Relaxed structures from a DFT study of these cases:
- interstitial F in Ir (Fm-3m)
- a neutral Ir vacancy in Ir (Fm-3m)
- F trapped at a vacancy in Ir (Fm-3m)
- F migration by the interstitial mechanism in Ir (Fm-3m)

They can include metastable forms, forms that only their symmetry keeps from distorting, and reference structures, such as a clean host or a free molecule. Many lattices were held, and may come from another functional. Learned potentials proposed many of the starting structures, and made any amorphous part.

A supercell (1 F and 108 Ir atoms), relaxed in r2SCAN:
109
Lattice="0 -11.5584 0 -11.5584 0 0 0 0 -11.5584" pbc="T T T"
Ir -11.554 -11.554 -11.554
Ir -9.625 -9.626 -11.554
Ir -7.713 -7.713 -11.554
Ir -5.784 -5.784 -11.554
Ir -7.511 -9.828 -9.828
Ir -9.827 -7.511 -9.827
Ir -9.625 -11.554 -9.625
Ir -11.554 -9.625 -9.625
Ir -3.848 -9.631 -9.631
Ir -5.783 -7.713 -9.625
Ir -1.932 -7.707 -9.631
Ir -7.713 -5.784 -9.625
Ir -3.849 -5.775 -9.633
Ir -0.056 -5.723 -9.638
Ir -9.631 -3.848 -9.631
Ir -5.775 -3.85 -9.633
Ir -1.935 -3.845 -9.636
Ir -7.707 -1.932 -9.631
Ir -3.845 -1.935 -9.636
Ir -0.005 -1.93 -9.633
Ir -5.723 -0.057 -9.637
Ir -1.93 -0.005 -9.633
F -8.668 -8.669 -8.668
Ir -7.713 -11.554 -7.713
Ir -5.784 -9.625 -7.712
Ir -1.932 -9.631 -7.707
Ir -11.554 -7.713 -7.712
Ir -3.847 -7.707 -7.707
Ir -9.625 -5.784 -7.712
Ir -1.93 -5.775 -7.704
Ir -5.723 -5.723 -7.7
Ir -7.707 -3.848 -7.707
Ir -3.845 -3.845 -7.702
Ir -0.005 -3.85 -7.704
Ir -9.631 -1.932 -7.707
Ir -5.775 -1.93 -7.704
Ir -1.935 -1.935 -7.702
Ir -0.056 -0.057 -7.7
Ir -3.849 -0.005 -7.704
Ir -9.828 -9.828 -7.511
Ir -7.51 -7.51 -7.51
Ir -5.784 -11.554 -5.784
Ir -7.713 -9.625 -5.784
Ir -3.849 -9.634 -5.775
Ir -9.625 -7.713 -5.784
Ir -1.93 -7.705 -5.775
Ir -11.554 -5.784 -5.784
Ir -3.839 -5.773 -5.773
Ir -1.925 -3.855 -5.779
Ir -9.633 -3.85 -5.775
Ir -5.773 -3.839 -5.773
Ir -7.704 -1.93 -5.775
Ir -3.855 -1.925 -5.779
Ir -0.007 -1.94 -5.773
Ir -1.94 -0.007 -5.773
Ir -0.056 -9.638 -5.723
Ir -5.723 -7.7 -5.723
Ir -7.7 -5.723 -5.723
Ir -9.638 -0.056 -5.723
Ir -1.925 -5.779 -3.854
Ir -0.001 -3.855 -3.854
Ir -5.779 -1.925 -3.854
Ir -3.855 -0.001 -3.854
Ir -9.631 -9.631 -3.848
Ir -5.775 -9.634 -3.849
Ir -1.935 -9.636 -3.845
Ir -7.707 -7.707 -3.848
Ir -3.845 -7.702 -3.845
Ir -0.005 -7.705 -3.849
Ir -9.633 -5.775 -3.849
Ir -5.773 -5.773 -3.839
Ir -7.702 -3.845 -3.845
Ir -3.849 -3.849 -3.848
Ir -9.636 -1.935 -3.845
Ir -1.931 -1.931 -3.848
Ir -7.704 -0.005 -3.849
Ir -0.007 -0.007 -3.839
Ir -7.707 -9.631 -1.932
Ir -3.845 -9.636 -1.935
Ir -0.005 -9.634 -1.93
Ir -9.631 -7.707 -1.932
Ir -5.775 -7.705 -1.93
Ir -1.935 -7.702 -1.935
Ir -7.705 -5.775 -1.93
Ir -3.855 -5.779 -1.925
Ir -0.007 -5.773 -1.94
Ir -5.779 -3.855 -1.925
Ir -9.636 -3.845 -1.935
Ir -1.931 -3.849 -1.931
Ir -7.702 -1.935 -1.935
Ir -3.848 -1.931 -1.931
Ir -0.001 -1.925 -1.925
Ir -9.633 -0.005 -1.93
Ir -5.773 -0.007 -1.94
Ir -1.925 -0.001 -1.925
Ir -5.723 -9.638 -0.056
Ir -0.056 -7.7 -0.056
Ir -9.638 -5.723 -0.056
Ir -7.7 -0.057 -0.056
Ir -1.93 -9.634 -0.005
Ir -3.849 -7.705 -0.004
Ir -1.94 -5.773 -0.007
Ir -3.855 -3.855 -0.001
Ir -7.704 -3.85 -0.005
Ir -0.007 -3.839 -0.007
Ir -9.634 -1.93 -0.005
Ir -5.773 -1.94 -0.007
Ir -1.925 -1.925 0
Ir -3.839 -0.007 -0.007

A supercell (1 F and 107 Ir atoms), relaxed in r2SCAN:
108
Lattice="0 -11.5584 0 -11.5584 0 0 0 0 -11.5584" pbc="T T T"
Ir -5.777 -9.636 -11.556
Ir -1.945 -9.629 -11.55
Ir -0.005 -7.729 -11.554
Ir -9.635 -5.778 -11.556
Ir -1.93 -5.776 -11.556
Ir -0.002 -3.832 -11.557
Ir -9.63 -1.943 -11.551
Ir -5.775 -1.931 -11.556
Ir -7.729 -0.006 -11.555
Ir -3.831 -0.003 -11.557
Ir -9.595 -9.597 -11.516
Ir -1.901 -11.557 -9.658
Ir -11.556 -1.902 -9.658
Ir -7.694 -9.636 -9.622
Ir -3.851 -9.633 -9.631
Ir -0.009 -9.629 -9.613
Ir -9.635 -7.695 -9.621
Ir -5.779 -7.7 -9.631
Ir -1.929 -7.702 -9.63
Ir -7.699 -5.78 -9.631
Ir -3.857 -5.779 -9.63
Ir -0.003 -5.776 -9.629
Ir -9.632 -3.852 -9.632
Ir -5.778 -3.857 -9.63
Ir -1.925 -3.848 -9.634
Ir -7.702 -1.93 -9.63
Ir -3.847 -1.926 -9.634
Ir -9.629 -0.01 -9.614
Ir -5.776 -0.004 -9.629
Ir -9.632 -9.633 -7.704
Ir -5.781 -9.631 -7.705
Ir -1.928 -9.633 -7.707
Ir -7.706 -7.707 -7.698
Ir -3.854 -7.711 -7.705
Ir 0 -7.708 -7.706
Ir -9.63 -5.782 -7.705
Ir -5.778 -5.779 -7.703
Ir -1.929 -5.779 -7.702
Ir -7.71 -3.855 -7.705
Ir -3.849 -3.85 -7.71
Ir 0 -3.845 -7.715
Ir -9.632 -1.928 -7.708
Ir -5.778 -1.93 -7.702
Ir -1.925 -1.926 -7.712
Ir -7.707 -0.001 -7.706
Ir -3.844 -0.001 -7.715
Ir -0.002 -0.003 -7.728
Ir -7.705 -9.636 -5.776
Ir -3.853 -9.631 -5.777
Ir -0.003 -9.636 -5.782
Ir -9.636 -7.706 -5.776
Ir -5.779 -7.707 -5.78
Ir -1.928 -7.7 -5.78
Ir -7.706 -5.78 -5.78
Ir -3.855 -5.779 -5.781
Ir 0.001 -5.775 -5.784
Ir -9.63 -3.855 -5.778
Ir -5.778 -3.857 -5.781
Ir -1.929 -3.857 -5.781
Ir -7.699 -1.929 -5.78
Ir -3.857 -1.93 -5.781
Ir -0.003 -1.931 -5.783
Ir -9.635 -0.004 -5.782
Ir -5.775 0 -5.784
Ir -1.93 -0.004 -5.783
Ir -9.631 -9.632 -3.857
Ir -5.783 -9.636 -3.853
Ir -1.937 -9.636 -3.865
Ir -7.705 -7.706 -3.854
Ir -3.86 -7.707 -3.853
Ir -9.636 -5.784 -3.854
Ir -5.779 -5.78 -3.853
Ir -1.928 -5.78 -3.86
Ir -7.706 -3.861 -3.853
Ir 0 -3.853 -3.851
Ir -9.634 -1.938 -3.865
Ir -5.779 -1.929 -3.86
Ir -1.928 -1.93 -3.857
Ir -3.853 -0.001 -3.852
Ir -0.001 -7.727 -3.833
Ir -3.853 -3.855 -3.849
Ir -7.725 -0.002 -3.834
Ir -0.004 -0.006 -3.83
Ir -0.043 -9.597 -1.964
Ir -9.595 -0.044 -1.964
Ir -7.702 -9.632 -1.928
Ir -3.855 -9.633 -1.927
Ir -9.631 -7.703 -1.928
Ir -5.783 -7.706 -1.923
Ir -1.937 -7.695 -1.924
Ir -7.705 -5.784 -1.923
Ir -3.853 -5.782 -1.929
Ir -0.003 -5.778 -1.923
Ir -9.632 -3.856 -1.927
Ir -5.781 -3.855 -1.929
Ir -1.927 -3.852 -1.927
Ir -7.694 -1.938 -1.924
Ir -3.851 -1.928 -1.927
Ir -0.008 -1.943 -1.928
Ir -5.777 -0.004 -1.924
Ir -1.943 -0.009 -1.929
F -11.185 -11.168 -0.366
Ir -7.727 -7.728 0.001
Ir -3.853 -7.708 0
Ir -5.774 -5.775 -0.001
Ir -7.707 -3.854 0
Ir -3.844 -3.845 -0.001
Ir -1.9 -1.901 -0.003
